Relaxed point defects in Cs2GeCl6 (Fm-3m)

Each is one defect in a periodic cell, named by the atoms that it adds and removes. Nearby atoms may have rearranged, and its site needn't be the most stable one. Unless it was free, the lattice is the bulk crystal's, which may come from another functional.

One Ge vacancy (Cl48Cs16Ge7), relaxed in r2SCAN:
71
Lattice="-10.3362 0 10.3362 0 -10.3362 10.3362 20.6723 20.6723 -20.6723" pbc="T T T"
Cs 18.071 18.12 -18.063
Cl 18.347 15.636 -15.464
Cl 15.527 18.407 -15.494
Cs 17.933 13.159 -12.982
Cs 12.911 12.982 -12.851
Cl 15.46 15.632 -12.607
Ge 10.336 10.405 -10.267
Cl 12.653 10.405 -10.268
Cl 10.334 12.721 -10.27
Cl 15.478 13.3 -10.301
Cl 13.177 15.613 -10.252
Cl 17.852 10.522 -9.935
Cl 10.338 10.402 -7.951
Cs 7.762 7.822 -7.69
Cs 12.926 7.799 -7.717
Cs 7.763 12.983 -7.679
Cs 12.909 12.993 -7.689
Cl 15.505 10.406 -7.457
Cl 10.373 15.588 -7.388
Cl 8.016 5.175 -5.16
Ge 10.336 5.168 -5.168
Cl 12.656 5.176 -5.161
Cl 10.335 7.471 -5.18
Cl 13.202 10.385 -5.158
Ge 5.197 10.391 -5.068
Cl 7.495 10.42 -5.059
Cl 5.149 12.725 -5.104
Cl 10.299 13.284 -5.085
Cl 5.213 8.066 -5.04
Cl 10.561 10.434 -3.01
Cl 10.338 5.156 -2.866
Cl 5.173 10.419 -2.766
Cs 2.601 2.609 -2.552
Cs 12.918 7.786 -2.618
Cs 7.747 2.619 -2.537
Cs 7.754 7.718 -2.55
Cs 2.591 7.807 -2.492
Cl 5.146 5.179 -2.265
Cl 9.092 10.537 -1.279
Cl 7.47 5.178 0.049
Cl 5.154 7.493 0.045
Cl 8.02 0.068 0.069
Cl 5.168 2.879 0.069
Cl 2.833 5.175 0.067
Ge 5.16 5.185 0.052
Cl 10.111 7.327 0.098
Cl -0.002 8.087 0.066
Cl 2.82 0.401 0.186
Cl 5.168 5.208 2.379
Cs 2.69 2.671 2.721
Cs 2.74 -2.646 2.823
Cl 0.001 5.156 2.842
Cl 5.194 0.036 2.964
Ge 0 -5.093 5.243
Ge -5.16 0.052 5.185
Cl -2.833 0.067 5.175
Cl -5.168 2.379 5.208
Cl -0.001 2.842 5.156
Cl 2.325 -5.128 5.3
Cl 0.033 -2.768 5.253
Cl 2.864 0.037 5.254
Cl -5.154 0.045 7.493
Cl -0.033 -5.084 7.568
Cs -2.591 -2.492 7.807
Cl 0.002 0.066 8.087
Ge -5.197 -5.068 10.391
Cl -2.864 -5.083 10.373
Cl -5.173 -2.766 10.419
Cl -9.092 -1.279 10.537
Cl -5.149 -5.104 12.725
Cs -2.69 -7.616 13.007
